Relaxed point defects in AlNaO2 (P41212)

Each is one defect in a periodic cell, named by the atoms that it adds and removes. Nearby atoms may have rearranged, and its site needn't be the most stable one. Unless it was free, the lattice is the bulk crystal's, which may come from another functional.

F in place of one O atom (Al16FNa16O31, charge -1), loosely relaxed in r2SCAN:
64
Lattice="5.3063 5.3063 -7.0573 5.3063 -5.3063 -7.0573 -5.3063 5.3063 -7.0573" pbc="T T T"
O 4.621 4.137 -19.07
Al 3.717 3.686 -17.642
O 4.153 4.588 -16.199
O 5.933 1.186 -15.52
O 8.612 1.481 -14.555
O 3.244 1.414 -14.493
O 3.384 6.728 -14.452
Al 6.919 1.659 -14.157
Al 1.467 1.507 -14.094
Na 3.648 3.697 -14.142
Al 1.659 6.884 -14.102
O 6.725 3.378 -13.807
O 1.426 8.599 -13.79
O 1.401 3.261 -13.67
O 6.586 0.737 -12.69
O 1.28 5.955 -12.661
Al 1.039 -0.873 -12.46
Na 9.299 1.031 -12.396
Na 4.315 1.211 -12.382
Al 6.298 4.289 -12.372
Na -1.012 6.437 -12.363
Na 4.17 6.369 -12.361
Al 6.354 -0.985 -12.337
Al 1.024 4.252 -12.289
F 2.326 0.549 -12.157
O 4.574 4.068 -12.055
O 4.644 -1.217 -11.997
O -0.713 4.128 -11.963
O 1.845 -1.557 -10.991
O 7.299 -1.373 -10.913
O 1.971 3.879 -10.843
Al 3.576 -1.64 -10.655
Al -1.678 3.652 -10.583
Al 3.717 3.696 -10.563
Na 1.504 6.853 -10.574
Na 6.817 1.531 -10.517
Na 1.626 1.636 -10.483
O -1.423 7.252 -10.279
O -1.463 1.932 -10.245
O 4.005 2.003 -10.181
O 3.95 -0.715 -9.191
O 4.196 4.663 -9.19
O -1.297 4.583 -9.145
Na 1.158 -1.061 -8.863
Na 6.298 -1.326 -8.816
Al -0.998 1.009 -8.822
Al 4.309 0.97 -8.803
Na 1.035 4.208 -8.783
Al -1.095 6.316 -8.825
O 6.006 -3.785 -8.675
O 0.719 1.277 -8.478
O 6.028 1.034 -8.427
O 3.379 1.431 -7.382
Na 3.875 3.778 -7.094
Na 3.782 -1.585 -7.041
Al 1.661 1.662 -7.047
Na -1.608 3.788 -7.004
O 1.49 3.383 -6.7
O 1.203 0.704 -5.65
O 1.91 -1.456 -3.881
Na 1.589 1.632 -3.635
O -1.507 1.944 -3.272
Al -0.996 1.093 -1.828
Na 1.184 -0.938 -1.717
